Relaxed crystal structures

RhAsO4 (I41md), relaxed in r2SCAN:
{"group": "I4_1md", "cell": {"a": 6.349, "c": 5.948}, "sites": [["Rh", "4a", 0, 0, 0], ["As", "4a", 0, 0, 0.512], ["O", "8b", 0, 0.3124, 0.9881], ["O", "8b", 0, 0.3101, 0.5258]]}

RhBO3 (C2/c), relaxed in r2SCAN:
{"group": "C2/c", "cell": {"a": 9.322, "b": 8.4, "c": 4.972, "beta": 111.51}, "sites": [["Rh", "4e", 0, 0.8992, 0.25], ["Rh", "4e", 0, 0.2828, 0.25], ["B", "8f", 0.2966, 0.0773, 0.3065], ["O", "8f", 0.123, 0.0892, 0.1862], ["O", "8f", 0.3653, 0.2322, 0.3334], ["O", "8f", 0.3434, 0.9682, 0.1254]]}
